Relaxed structures from a DFT study of CHCC adsorbed on Sc/Si-terminated ScSi(010) (axes c < a < b)

They can include metastable forms and reference structures, such as a clean host or a free molecule. Learned potentials proposed many of the starting structures, and made any amorphous part.

A slab (C3HSc32Si32), relaxed in rev-vdW-DF2 with the first 32 atoms held:
68
Lattice="10.8048 0 0 -0.896 10.7675 0 0 0 22.5" pbc="T T F"
Sc 0.619 0.673 6
Sc 6.022 0.673 6
Sc 3.096 3.365 6
Sc 8.499 3.365 6
Sc 0.171 6.057 6
Sc 5.574 6.057 6
Sc 2.648 8.749 6
Sc 8.051 8.749 6
Si 3.321 0.673 6.562
Si 8.723 0.673 6.562
Si 0.395 3.365 6.562
Si 5.798 3.365 6.562
Si 2.873 6.057 6.562
Si 8.275 6.057 6.562
Si -0.053 8.749 6.562
Si 5.35 8.749 6.562
Si 4.559 2.019 8.182
Si 9.961 2.019 8.182
Si 1.634 4.711 8.182
Si 7.036 4.711 8.182
Si 4.111 7.403 8.182
Si 9.514 7.403 8.182
Si 1.186 10.095 8.182
Si 6.588 10.095 8.182
Sc 1.858 2.019 8.744
Sc 7.26 2.019 8.744
Sc 4.335 4.711 8.744
Sc 9.738 4.711 8.744
Sc 1.41 7.403 8.744
Sc 6.812 7.403 8.744
Sc 3.887 10.095 8.744
Sc 9.289 10.095 8.744
Sc 4.572 2.007 10.949
Sc 9.925 2.017 10.941
Sc 1.604 4.738 10.9
Sc 7.06 4.705 10.946
Sc 4.11 7.439 10.941
Sc 9.52 7.397 10.943
Sc 1.194 10.071 10.946
Sc 6.592 10.091 10.935
Si 1.788 1.969 11.447
Si 4.379 4.785 11.447
Si 7.257 2.021 11.518
Si 9.728 4.7 11.518
Si 1.42 7.412 11.518
Si 6.813 7.396 11.5
Si 3.885 10.097 11.518
Si 9.295 10.094 11.5
Si 3.062 3.397 12.76
Si 6.069 0.629 13.131
Si 0.154 6.073 13.137
Si 0.632 0.673 13.18
Si 8.491 3.355 13.204
Si 5.574 6.043 13.18
Si 8.058 8.741 13.164
Si 2.657 8.756 13.204
Sc 8.735 0.664 13.591
Sc 0.504 3.416 13.643
Sc 2.831 5.944 13.643
Sc 8.269 6.05 13.594
Sc 5.359 8.737 13.591
Sc -0.047 8.755 13.594
Sc 3.394 0.785 13.691
Sc 5.691 3.281 13.691
C 2.626 3.797 14.623
C 3.513 2.98 15.216
C 4.457 2.109 15.463
H 4.898 1.704 16.368

A slab (C3HSc32Si32), relaxed in rev-vdW-DF2 with the first 32 atoms held:
68
Lattice="10.8048 0 0 -0.896 10.7675 0 0 0 22.5" pbc="T T F"
Sc 0.619 0.673 6
Sc 6.022 0.673 6
Sc 3.096 3.365 6
Sc 8.499 3.365 6
Sc 0.171 6.057 6
Sc 5.574 6.057 6
Sc 2.648 8.749 6
Sc 8.051 8.749 6
Si 3.321 0.673 6.562
Si 8.723 0.673 6.562
Si 0.395 3.365 6.562
Si 5.798 3.365 6.562
Si 2.873 6.057 6.562
Si 8.275 6.057 6.562
Si -0.053 8.749 6.562
Si 5.35 8.749 6.562
Si 4.559 2.019 8.182
Si 9.961 2.019 8.182
Si 1.634 4.711 8.182
Si 7.036 4.711 8.182
Si 4.111 7.403 8.182
Si 9.514 7.403 8.182
Si 1.186 10.095 8.182
Si 6.588 10.095 8.182
Sc 1.858 2.019 8.744
Sc 7.26 2.019 8.744
Sc 4.335 4.711 8.744
Sc 9.738 4.711 8.744
Sc 1.41 7.403 8.744
Sc 6.812 7.403 8.744
Sc 3.887 10.095 8.744
Sc 9.289 10.095 8.744
Sc 9.968 2.013 10.943
Sc 4.558 2.054 10.941
Sc 1.642 4.687 10.946
Sc 7.041 4.707 10.935
Sc 4.125 7.39 10.949
Sc 9.478 7.4 10.941
Sc 1.157 10.121 10.901
Sc 6.612 10.088 10.946
Si 1.34 7.352 11.448
Si 3.932 10.168 11.448
Si 1.868 2.028 11.518
Si 7.262 2.013 11.5
Si 4.333 4.713 11.518
Si 9.743 4.71 11.5
Si 6.81 7.404 11.518
Si 9.281 10.084 11.518
Si 2.614 8.78 12.761
Si 0.602 0.689 13.137
Si 5.622 6.013 13.13
Si 6.024 0.66 13.18
Si 3.106 3.373 13.204
Si 8.507 3.357 13.166
Si 0.184 6.056 13.18
Si 8.044 8.739 13.204
Sc 3.28 0.561 13.644
Sc 8.718 0.666 13.594
Sc 0.402 3.37 13.594
Sc 5.808 3.354 13.591
Sc 8.286 6.047 13.592
Sc 0.055 8.799 13.644
Sc 2.948 6.169 13.692
Sc 5.244 8.664 13.691
C 2.177 9.181 14.625
C 3.066 8.365 15.216
C 4.012 7.496 15.463
H 4.451 7.091 16.369

A slab (C3HSc32Si32), relaxed in rev-vdW-DF2 with the first 32 atoms held:
68
Lattice="10.8048 0 0 -0.896 10.7675 0 0 0 22.5" pbc="T T F"
Sc 0.619 0.673 6
Sc 6.022 0.673 6
Sc 3.096 3.365 6
Sc 8.499 3.365 6
Sc 0.171 6.057 6
Sc 5.574 6.057 6
Sc 2.648 8.749 6
Sc 8.051 8.749 6
Si 3.321 0.673 6.562
Si 8.723 0.673 6.562
Si 0.395 3.365 6.562
Si 5.798 3.365 6.562
Si 2.873 6.057 6.562
Si 8.275 6.057 6.562
Si -0.053 8.749 6.562
Si 5.35 8.749 6.562
Si 4.559 2.019 8.182
Si 9.961 2.019 8.182
Si 1.634 4.711 8.182
Si 7.036 4.711 8.182
Si 4.111 7.403 8.182
Si 9.514 7.403 8.182
Si 1.186 10.095 8.182
Si 6.588 10.095 8.182
Sc 1.858 2.019 8.744
Sc 7.26 2.019 8.744
Sc 4.335 4.711 8.744
Sc 9.738 4.711 8.744
Sc 1.41 7.403 8.744
Sc 6.812 7.403 8.744
Sc 3.887 10.095 8.744
Sc 9.289 10.095 8.744
Sc 4.563 2.016 10.935
Sc 9.969 1.996 10.946
Sc 1.647 4.699 10.949
Sc 7 4.71 10.941
Sc 4.135 7.397 10.946
Sc 9.484 7.43 10.9
Sc 1.184 10.131 10.941
Sc 6.595 10.089 10.943
Si 9.667 4.661 11.446
Si 1.454 7.477 11.448
Si 1.856 2.022 11.518
Si 7.266 2.019 11.5
Si 4.332 4.713 11.518
Si 6.803 7.393 11.518
Si 3.888 10.089 11.5
Si 9.299 10.105 11.518
Si 0.136 6.088 12.76
Si 3.144 3.321 13.131
Si 8.033 8.765 13.137
Si 0.628 0.682 13.204
Si 6.029 0.666 13.164
Si 8.512 3.366 13.179
Si 5.567 6.048 13.204
Si 2.649 8.736 13.18
Sc 3.33 0.662 13.591
Sc 8.729 0.68 13.594
Sc 5.81 3.357 13.592
Sc 8.384 6.108 13.643
Sc -0.095 8.637 13.643
Sc 5.343 8.742 13.594
Sc 0.469 3.478 13.689
Sc 2.767 5.974 13.692
C -0.299 6.49 14.623
C 0.588 5.674 15.216
C 1.538 4.81 15.462
H 1.962 4.383 16.366

A slab (C3HSc32Si32), relaxed in rev-vdW-DF2 with the first 32 atoms held:
68
Lattice="10.8048 0 0 -0.896 10.7675 0 0 0 22.5" pbc="T T F"
Sc 0.619 0.673 6
Sc 6.022 0.673 6
Sc 3.096 3.365 6
Sc 8.499 3.365 6
Sc 0.171 6.057 6
Sc 5.574 6.057 6
Sc 2.648 8.749 6
Sc 8.051 8.749 6
Si 3.321 0.673 6.562
Si 8.723 0.673 6.562
Si 0.395 3.365 6.562
Si 5.798 3.365 6.562
Si 2.873 6.057 6.562
Si 8.275 6.057 6.562
Si -0.053 8.749 6.562
Si 5.35 8.749 6.562
Si 4.559 2.019 8.182
Si 9.961 2.019 8.182
Si 1.634 4.711 8.182
Si 7.036 4.711 8.182
Si 4.111 7.403 8.182
Si 9.514 7.403 8.182
Si 1.186 10.095 8.182
Si 6.588 10.095 8.182
Sc 1.858 2.019 8.744
Sc 7.26 2.019 8.744
Sc 4.335 4.711 8.744
Sc 9.738 4.711 8.744
Sc 1.41 7.403 8.744
Sc 6.812 7.403 8.744
Sc 3.887 10.095 8.744
Sc 9.289 10.095 8.744
Sc 9.957 1.955 10.942
Sc 1.656 4.688 10.906
Sc 6.972 4.702 10.942
Sc 4.161 7.414 10.946
Sc 9.489 7.423 10.906
Sc 1.193 10.146 10.947
Sc 4.529 2.054 10.955
Sc 6.626 10.068 10.955
Si 9.662 4.629 11.403
Si 1.484 7.484 11.445
Si 7.241 1.999 11.477
Si 3.91 10.12 11.463
Si 1.83 2.035 11.558
Si 4.308 4.742 11.562
Si 6.83 7.377 11.557
Si 9.323 10.07 11.563
Si 0.155 6.037 12.683
Si 8.459 3.321 13.12
Si 2.712 8.818 13.095
Si 0.625 0.653 13.237
Si 6.021 0.672 13.157
Si 3.05 3.412 13.215
Si 5.553 6.061 13.237
Si 8.101 8.707 13.214
Sc 3.328 0.687 13.598
Sc 8.715 0.659 13.594
Sc 5.784 3.357 13.594
Sc 0.317 3.513 13.643
Sc 8.428 5.991 13.643
Sc 5.363 8.757 13.597
Sc 2.656 6.16 13.738
Sc 0.069 8.537 13.744
C -0.11 5.773 14.568
C 0.664 6.599 15.294
C 1.521 7.547 15.552
H 1.978 8.002 16.422

A slab (C3HSc32Si32), relaxed in rev-vdW-DF2 with the first 32 atoms held:
68
Lattice="10.8048 0 0 -0.896 10.7675 0 0 0 22.5" pbc="T T F"
Sc 0.619 0.673 6
Sc 6.022 0.673 6
Sc 3.096 3.365 6
Sc 8.499 3.365 6
Sc 0.171 6.057 6
Sc 5.574 6.057 6
Sc 2.648 8.749 6
Sc 8.051 8.749 6
Si 3.321 0.673 6.562
Si 8.723 0.673 6.562
Si 0.395 3.365 6.562
Si 5.798 3.365 6.562
Si 2.873 6.057 6.562
Si 8.275 6.057 6.562
Si -0.053 8.749 6.562
Si 5.35 8.749 6.562
Si 4.559 2.019 8.182
Si 9.961 2.019 8.182
Si 1.634 4.711 8.182
Si 7.036 4.711 8.182
Si 4.111 7.403 8.182
Si 9.514 7.403 8.182
Si 1.186 10.095 8.182
Si 6.588 10.095 8.182
Sc 1.858 2.019 8.744
Sc 7.26 2.019 8.744
Sc 4.335 4.711 8.744
Sc 9.738 4.711 8.744
Sc 1.41 7.403 8.744
Sc 6.812 7.403 8.744
Sc 3.887 10.095 8.744
Sc 9.289 10.095 8.744
Sc 4.566 1.997 10.946
Sc 9.965 2.016 10.935
Sc 1.597 4.71 10.941
Sc 7.048 4.699 10.949
Sc 4.081 7.431 10.899
Sc 9.536 7.397 10.946
Sc 1.191 10.089 10.943
Sc 6.586 10.131 10.941
Si 4.264 4.662 11.447
Si 6.855 7.478 11.447
Si 1.863 2.019 11.5
Si 7.257 2.023 11.518
Si 9.734 4.713 11.518
Si 1.4 7.393 11.518
Si 3.896 10.106 11.517
Si 9.289 10.089 11.5
Si 5.537 6.09 12.761
Si 8.546 3.322 13.131
Si 2.629 8.766 13.136
Si 0.626 0.666 13.164
Si 6.03 0.682 13.204
Si 3.109 3.366 13.18
Si 0.163 6.048 13.204
Si 8.05 8.736 13.18
Sc 3.326 0.681 13.594
Sc 8.732 0.662 13.591
Sc 0.407 3.357 13.591
Sc 2.979 6.109 13.643
Sc 5.306 8.639 13.643
Sc -0.06 8.743 13.594
Sc 5.872 3.479 13.692
Sc 8.167 5.974 13.692
C 5.098 6.495 14.623
C 5.985 5.679 15.216
C 6.929 4.809 15.464
H 7.367 4.407 16.373
